Relaxed surfaces of Y3Rh4Hg (R-3m)

Miller indices refer to the conventional cell with roughly a = 4.8 Å, c = 23.4 Å. A slab's termination, or an adsorbate's site, needn't be the most stable one. Unless it was free, the lattice is the bulk crystal's, which may come from another functional.

A (0001) slab (4 Hg, 16 Rh and 12 Y atoms), relaxed in r2SCAN:
32
Lattice="4.7479 0 0 0 8.2237 0 0 0 30.7679" pbc="T T F"
Hg 0 0.013 7.739
Rh 2.374 1.244 8.817
Rh 0 5.619 8.86
Y 0 2.796 9.32
Y 2.374 6.789 9.424
Rh 2.374 4.077 10.547
Rh 0 0.027 10.628
Y 2.374 1.378 11.506
Y 0 5.471 11.539
Rh 0 2.735 12.459
Rh 2.374 6.857 12.49
Y 0 0.005 13.618
Y 2.374 4.106 13.613
Rh 2.374 1.372 14.335
Rh 0 5.48 14.344
Hg 0 2.742 15.372
Hg 2.374 6.853 15.395
Rh 2.374 4.115 16.424
Rh 0 8.222 16.433
Y 2.374 1.365 17.15
Y 0 5.488 17.155
Rh 0 2.737 18.277
Rh 2.374 6.859 18.309
Y 2.374 4.123 19.229
Y 0 8.216 19.262
Rh 2.374 1.343 20.14
Rh 0 5.517 20.221
Y 0 2.805 21.344
Y 2.374 6.798 21.448
Rh 2.374 3.975 21.908
Rh 0 0.127 21.951
Hg 2.374 1.357 23.028

A (0001) slab (2 Hg, 8 Rh and 6 Y atoms), relaxed in r2SCAN with the first 6 atoms held:
16
Lattice="4.7479 0 0 -2.374 4.1118 0 0 0 29.6971" pbc="T T F"
Rh 0 2.741 12.476
Y 0 0 13.629
Rh 2.374 1.371 14.313
Hg 0 2.741 15.384
Rh 0 0 16.455
Y 2.374 1.371 17.139
Hg 0 0 7.706
Rh 2.374 1.371 8.761
Y 0 2.741 9.369
Rh 0 0 10.623
Y 2.374 1.371 11.504
Rh 0 2.741 18.289
Y 0 0 19.233
Rh 2.374 1.371 20.253
Y 0 2.741 21.388
Rh 0 0 21.825

A (11-20) slab (5 Hg, 20 Rh and 15 Y atoms), relaxed in r2SCAN:
40
Lattice="8.2054 0 0 -2.7473 7.7512 0 0 0 24.7959" pbc="T T F"
Hg 2.729 3.876 7.517
Y 0 0 7.57
Y 5.274 1.954 7.61
Y 0.184 5.798 7.61
Rh 2.582 0.946 7.814
Rh 2.876 6.805 7.814
Rh 0.02 2.823 7.865
Rh 5.438 4.928 7.865
Hg 4.103 0 10.009
Rh 6.815 0.973 9.962
Y 1.517 2 10.041
Rh 4.209 2.895 10.01
Y -1.374 3.876 10.045
Rh 1.249 4.856 10.01
Y 3.941 5.751 10.041
Rh -1.357 6.778 9.962
Y 0 0 12.398
Rh 2.637 0.9 12.398
Y 5.289 1.88 12.398
Rh -0.012 2.896 12.398
Hg 2.729 3.876 12.398
Rh 5.47 4.855 12.398
Y 0.169 5.872 12.398
Rh 2.821 6.852 12.398
Hg 4.103 0 14.787
Rh 6.815 0.973 14.834
Y 1.517 2 14.755
Rh 4.209 2.895 14.786
Y -1.374 3.876 14.751
Rh 1.249 4.856 14.786
Y 3.941 5.751 14.755
Rh -1.357 6.778 14.834
Rh 0.02 2.823 16.931
Rh 5.438 4.928 16.931
Rh 2.582 0.946 16.982
Rh 2.876 6.805 16.982
Y 0 0 17.226
Y 5.274 1.954 17.186
Y 0.184 5.798 17.186
Hg 2.729 3.876 17.278

A (01-18) slab (5 Hg, 20 Rh and 15 Y atoms), relaxed in r2SCAN:
40
Lattice="4.7479 0 0 0 13.418 0 0 0 25.0719" pbc="T T F"
Y 0 3.134 7.664
Y 0 6.638 7.666
Hg 0 13.383 7.67
Y 0 10.2 7.837
Rh 2.374 1.572 8
Rh 2.374 4.982 7.979
Rh 2.374 8.319 8.01
Rh 2.374 11.794 7.995
Rh 0 8.301 9.938
Rh 0 5.026 10.101
Y 2.374 13.334 10.102
Rh 0 1.711 10.193
Y 2.374 3.34 10.187
Hg 2.374 10.046 10.177
Rh 0 11.727 10.201
Y 2.374 6.776 10.268
Y 0 9.904 12.352
Rh 2.374 4.972 12.48
Hg 0 6.687 12.536
Rh 2.374 11.702 12.522
Y 0 13.396 12.536
Rh 2.374 1.671 12.55
Rh 2.374 8.402 12.592
Y 0 3.469 12.72
Y 2.374 6.597 14.804
Rh 0 1.646 14.871
Hg 2.374 3.327 14.895
Y 2.374 10.034 14.885
Rh 0 11.662 14.879
Y 2.374 0.039 14.97
Rh 0 8.347 14.97
Rh 0 5.073 15.134
Rh 2.374 1.58 17.077
Rh 2.374 5.054 17.062
Rh 2.374 8.391 17.093
Rh 2.374 11.801 17.072
Y 0 3.173 17.235
Y 0 6.736 17.406
Y 0 10.24 17.408
Hg 0 13.408 17.402

A (10-11) slab (6 Hg, 24 Rh and 18 Y atoms), relaxed in r2SCAN:
48
Lattice="8.2054 0 0 2.7473 9.0897 0 0 0 27.4462" pbc="T T F"
Hg 5.28 5.841 7.735
Rh 1.279 2.078 8.533
Rh 2.709 6.632 8.542
Y 6.7 2.895 8.681
Y 8.075 7.523 8.67
Rh 4.178 3.763 9.267
Rh 5.51 8.187 9.265
Y 1.466 4.525 9.601
Y 2.859 9.045 9.669
Rh 5.656 0.767 10.149
Rh 6.981 5.335 10.058
Y 2.99 1.584 10.625
Y 4.322 6.123 10.749
Rh 8.223 2.477 11.135
Rh 9.568 7.022 11.139
Hg 5.497 3.29 11.717
Hg 6.859 7.855 11.708
Rh 2.742 4.112 12.206
Rh 4.146 8.682 12.244
Y 6.684 0.467 12.717
Y 8.052 4.997 12.659
Rh 4.001 1.257 13.279
Rh 5.396 5.828 13.316
Y 1.374 2.065 13.723
Y 2.747 6.61 13.723
Rh 8.304 7.391 14.13
Rh 6.951 2.873 14.167
Y 4.268 3.663 14.729
Y 5.648 8.222 14.787
Rh 0.005 0.018 15.24
Rh 9.554 4.538 15.202
Hg 5.456 0.84 15.73
Hg 6.841 5.365 15.738
Rh 2.73 1.652 16.311
Rh 4.132 6.198 16.307
Y 9.378 7.097 16.697
Y 7.963 2.546 16.821
Rh 5.297 3.362 17.297
Rh 6.719 7.884 17.388
Y 2.636 4.174 17.778
Y 4.029 8.695 17.845
Rh 6.775 0.367 18.18
Rh 8.19 5.032 18.182
Y 4.252 1.235 18.765
Y 5.625 5.697 18.776
Rh 1.468 2.051 18.914
Rh 2.786 6.588 18.904
Hg 8.42 7.379 19.711

A (11-23) slab (10 Hg, 40 Rh and 30 Y atoms), relaxed in r2SCAN:
80
Lattice="8.2237 0 0 -2.7412 16.1802 0 0 0 26.6473" pbc="T T F"
Hg 5.711 4.996 7.753
Rh -1.178 11.955 8.221
Y 2.81 3.397 8.254
Rh 0.068 4.005 8.257
Y 1.466 11.422 8.283
Y -0.023 1.398 8.684
Y -1.367 9.378 8.682
Rh 5.487 2.336 8.755
Rh 4.128 10.282 8.818
Rh 2.663 0.672 9.256
Y 3.974 7.53 9.291
Rh 1.301 8.733 9.305
Y 2.632 15.616 9.305
Rh 6.758 6.836 9.625
Hg -0.064 13.993 9.714
Rh 5.437 15.064 9.664
Hg 1.317 5.897 9.798
Rh 4.054 4.865 10.219
Y 5.436 12.244 10.347
Rh 2.627 12.934 10.251
Y 6.857 4.11 10.508
Rh 1.386 3.06 10.747
Rh -0.011 11.131 10.738
Y 4.112 2.12 11.135
Y 2.745 10.204 11.186
Rh 6.823 1.132 11.288
Rh 5.476 9.222 11.293
Y 1.35 0.094 11.653
Y -0.042 8.177 11.676
Rh 2.752 7.484 11.837
Rh 1.383 15.573 11.808
Hg 5.482 6.496 12.195
Hg 4.095 14.572 12.16
Rh 0.025 5.465 12.535
Rh -1.388 13.54 12.467
Y 2.731 4.846 12.692
Y 1.318 12.941 12.68
Rh 4.159 11.831 13.022
Rh 5.507 3.72 13.056
Y 0 2.786 13.324
Y -1.371 10.877 13.324
Rh 2.717 1.853 13.591
Rh 1.324 9.922 13.625
Y 5.493 0.727 13.955
Y 4.164 8.812 13.967
Rh 8.199 0.108 14.113
Rh -1.354 8.213 14.18
Hg 1.387 7.181 14.488
Hg 0.001 15.257 14.452
Rh 4.099 6.18 14.84
Rh 2.731 14.269 14.81
Y 6.874 5.479 14.995
Y 5.524 13.576 14.971
Rh 1.4 4.441 15.36
Rh 0.007 12.531 15.354
Y 4.111 3.453 15.512
Y 2.737 11.549 15.461
Rh 6.838 2.513 15.901
Rh 5.494 10.622 15.909
Y 1.367 1.463 16.139
Y 0.046 9.509 16.301
Rh 4.17 0.708 16.428
Rh 2.855 8.819 16.396
Hg 4.166 15.857 16.849
Hg 5.547 7.76 16.934
Rh 0.046 6.689 16.983
Rh -1.276 14.918 17.022
Y 2.851 6.137 17.342
Rh 4.181 13.02 17.343
Rh 5.56 4.9 17.391
Y 1.509 14.224 17.356
Rh 1.354 11.471 17.83
Rh 2.737 3.237 17.892
Y 0.023 4.175 17.963
Y -1.374 12.375 17.966
Rh -0.068 1.568 18.39
Y 5.413 2.176 18.393
Rh -1.563 9.798 18.427
Y 4.017 10.331 18.364
Hg 2.513 0.577 18.894

A (01-15) slab (8 Hg, 32 Rh and 24 Y atoms), relaxed in r2SCAN:
64
Lattice="9.4959 0 0 2.374 10.3334 0 0 0 27.6099" pbc="T T F"
Y 2.39 10.302 7.768
Y 2.406 6.788 8.34
Y 7.107 6.94 8.407
Rh 4.492 8.632 8.358
Rh 9.803 8.623 8.353
Hg 2.311 3.691 9.043
Hg 7.206 3.704 8.989
Rh 4.805 5.321 9.049
Rh 9.469 5.402 8.96
Rh 9.496 1.94 9.519
Rh 4.775 2.442 9.708
Y 2.597 0.618 9.933
Y 6.909 0.61 9.911
Rh 7.126 9.067 10.376
Rh 2.381 9.275 10.359
Y 9.548 7.536 10.795
Y 4.703 7.561 10.794
Rh 7.137 5.965 11.088
Rh 2.365 5.938 11.15
Y 9.498 4.136 11.322
Y 4.744 4.261 11.515
Rh 2.38 2.714 11.916
Rh 7.119 2.72 11.873
Hg 4.747 1.051 12.247
Hg 9.501 1.05 12.239
Rh 9.518 9.721 12.518
Rh 4.731 9.715 12.553
Y 2.368 8.294 13.216
Y 7.132 8.29 13.171
Rh 4.744 6.517 13.436
Rh 9.502 6.514 13.476
Y 2.312 4.873 13.826
Y 7.184 4.886 13.784
Rh 9.489 3.244 14.134
Rh 4.752 3.242 14.174
Y 2.364 1.468 14.439
Y 7.127 1.465 14.393
Rh 4.765 0.044 15.057
Rh 9.474 0.038 15.092
Hg 4.749 8.708 15.363
Hg 9.49 8.709 15.371
Rh 2.377 7.039 15.737
Rh 7.116 7.045 15.694
Y 4.752 5.498 16.095
Y 9.494 5.623 16.288
Rh 2.359 3.794 16.522
Rh 7.131 3.821 16.46
Y 4.793 2.198 16.816
Y 9.444 2.222 16.815
Rh 2.37 0.692 17.234
Rh 7.115 0.484 17.251
Y 2.587 9.149 17.699
Y 6.899 9.141 17.677
Rh 4.721 7.317 17.902
Rh 9.496 7.819 18.091
Rh 4.691 4.438 18.561
Rh 9.522 4.357 18.649
Hg 2.289 6.054 18.62
Hg 7.185 6.068 18.567
Y 2.389 2.819 19.203
Rh 5.004 1.127 19.252
Rh 9.189 1.136 19.257
Y 7.09 2.971 19.27
Y 9.48 9.791 19.842

A (11-26) slab (6 Hg, 24 Rh and 18 Y atoms), relaxed in r2SCAN:
48
Lattice="8.2237 0 0 2.7412 9.0751 0 0 0 28.3416" pbc="T T F"
Rh 5.115 8.417 8.046
Y 10.736 8.98 8.213
Rh 5.39 0.852 8.992
Y 2.686 1.778 9.037
Hg 3.993 6.1 9.095
Rh 8.251 2.238 9.826
Rh 9.686 7.017 9.83
Y 6.889 7.622 9.932
Y 5.59 3.403 10.119
Rh 2.797 4.035 10.546
Rh 4.097 8.671 10.648
Hg 8.276 4.865 10.963
Y 6.81 0.327 11.309
Rh 4.085 1.253 11.61
Rh 5.53 5.806 11.628
Y 2.774 6.39 12.085
Y 1.391 2.172 12.246
Rh 6.839 2.795 12.61
Rh 8.2 7.314 12.656
Hg 4.123 3.678 13.122
Y 5.519 8.222 13.115
Rh 9.58 4.581 13.732
Rh 2.769 9.018 13.707
Y 6.87 5.157 14.015
Y 5.465 0.954 14.327
Rh 2.756 1.53 14.609
Rh 4.084 6.168 14.635
Hg 8.213 2.433 15.22
Y 9.557 6.964 15.227
Rh 5.496 3.316 15.732
Rh 6.877 7.872 15.686
Y 2.721 3.939 16.095
Y 4.079 8.796 16.257
Rh 6.806 0.304 16.714
Rh 8.25 4.858 16.731
Y 5.525 5.784 17.032
Hg 4.059 1.246 17.378
Rh 2.756 6.515 17.694
Rh 1.315 2.076 17.796
Y 6.745 2.708 18.223
Y 8.188 7.564 18.41
Rh 4.084 3.873 18.516
Rh 5.391 8.169 18.512
Hg 0.119 0.011 19.247
Y 1.426 4.332 19.304
Rh 6.945 5.259 19.35
Y 4.341 6.206 20.128
Rh 9.962 6.769 20.295

A (10-10) slab (8 Hg, 32 Rh and 24 Y atoms), relaxed in r2SCAN:
64
Lattice="4.7479 0 0 0 23.2019 0 0 0 24.8943" pbc="T T F"
Y 0 23.106 7.586
Y 0 5.616 7.747
Hg 0 11.562 7.69
Y 0 17.461 7.721
Rh 0 2.701 7.872
Rh 0 20.505 7.915
Rh 0 8.674 8.016
Rh 0 14.622 7.992
Hg 2.374 19.372 8.807
Y 2.374 13.503 8.874
Y 2.374 2.161 8.956
Rh 2.374 5.031 9.042
Y 2.374 7.887 8.979
Rh 2.374 22.247 8.963
Rh 2.374 10.701 9.096
Rh 2.374 16.501 9.072
Rh 0 0.963 10.31
Rh 0 6.783 10.349
Rh 0 18.29 10.292
Hg 0 3.874 10.445
Rh 0 12.692 10.394
Y 0 21.123 10.409
Y 0 9.88 10.462
Y 0 15.485 10.511
Y 2.374 0.027 11.704
Y 2.374 5.657 11.743
Rh 2.374 14.457 11.719
Y 2.374 17.644 11.74
Rh 2.374 20.428 11.749
Rh 2.374 2.786 11.753
Rh 2.374 8.684 11.785
Hg 2.374 11.615 11.772
Rh 0 4.948 13.141
Rh 0 10.508 13.145
Hg 0 19.321 13.122
Rh 0 22.251 13.11
Y 0 2.077 13.152
Y 0 7.707 13.19
Y 0 13.292 13.154
Rh 0 16.479 13.176
Hg 2.374 3.86 14.449
Y 2.374 15.451 14.384
Y 2.374 21.055 14.432
Rh 2.374 0.951 14.546
Y 2.374 9.813 14.485
Rh 2.374 18.243 14.5
Rh 2.374 6.771 14.584
Rh 2.374 12.646 14.602
Rh 0 14.435 15.822
Rh 0 20.234 15.799
Rh 0 2.703 15.853
Y 0 5.573 15.938
Rh 0 8.688 15.932
Y 0 23.049 15.915
Y 0 17.433 16.02
Hg 0 11.564 16.087
Rh 2.374 16.314 16.902
Rh 2.374 22.262 16.878
Rh 2.374 5.033 17.022
Rh 2.374 10.431 16.98
Y 2.374 2.118 17.147
Y 2.374 13.475 17.173
Hg 2.374 19.373 17.204
Y 2.374 7.83 17.309

A (02-21) slab (10 Hg, 40 Rh and 30 Y atoms), relaxed in r2SCAN:
80
Lattice="9.4959 0 0 -2.374 15.5285 0 0 0 25.5394" pbc="T T F"
Hg 0 11.496 7.735
Y 2.371 1.811 8.262
Y 7.125 1.953 8.267
Rh -0.003 14.382 8.303
Rh 4.741 14.87 8.286
Y 2.317 7.489 8.595
Y 7.176 7.502 8.597
Rh 2.37 4.862 8.755
Rh 7.126 4.865 8.766
Rh 2.24 10.279 9.042
Rh 7.251 10.285 9.051
Y 2.436 13.268 9.066
Y 7.059 13.275 9.071
Rh 0.021 0.745 9.505
Rh 4.727 0.759 9.504
Hg 0.008 3.649 9.545
Hg 4.74 3.669 9.525
Rh 4.747 6.538 9.882
Rh -0.002 6.47 9.951
Y 4.745 9.627 10.028
Y 0 9.517 10.257
Rh -0.005 12.375 10.503
Rh 4.751 12.427 10.517
Y 0.004 15.143 10.848
Rh 2.366 2.436 10.868
Rh 7.135 2.49 10.94
Y 4.744 15.208 10.88
Y 2.415 5.263 11.29
Y 7.079 5.283 11.3
Rh 2.413 8.283 11.376
Rh 7.082 8.292 11.381
Hg 2.369 11.185 11.718
Hg 7.126 11.19 11.73
Rh 2.381 14.014 11.936
Rh 7.114 14.029 11.955
Y 4.735 1.717 12.246
Y 0.015 1.688 12.265
Rh -0.003 4.451 12.541
Rh 4.749 4.472 12.749
Y 0 7.22 12.77
Y 4.748 7.22 12.77
Rh 4.747 9.968 12.79
Rh 0.003 9.989 12.999
Y 4.761 12.722 13.293
Y -0.015 12.752 13.275
Rh 2.382 0.411 13.585
Rh 7.115 0.426 13.603
Hg 2.369 3.25 13.809
Hg 7.127 3.255 13.821
Rh 2.414 6.147 14.159
Rh 7.083 6.157 14.163
Y 2.417 9.157 14.24
Y 7.081 9.177 14.25
Rh 2.361 11.95 14.6
Rh 7.13 12.004 14.671
Y 2.378 14.76 14.66
Y 7.118 14.825 14.692
Rh 4.745 2.013 15.023
Rh 0.005 2.065 15.036
Y 0 4.923 15.282
Y 4.751 4.812 15.511
Rh 0.002 7.97 15.588
Rh 4.748 7.901 15.657
Hg -0.008 10.791 15.994
Hg 4.756 10.771 16.014
Rh -0.021 13.695 16.035
Rh 4.769 13.681 16.036
Y 2.437 1.165 16.469
Y 7.06 1.171 16.473
Rh 2.245 4.154 16.489
Rh 7.256 4.161 16.497
Rh 2.37 9.574 16.773
Rh 7.126 9.578 16.784
Y 2.32 6.938 16.943
Y 7.179 6.95 16.945
Rh 0.003 0.057 17.236
Y 2.37 12.487 17.272
Y 7.125 12.628 17.277
Rh 2.381 15.099 17.253
Hg 0 2.944 17.804
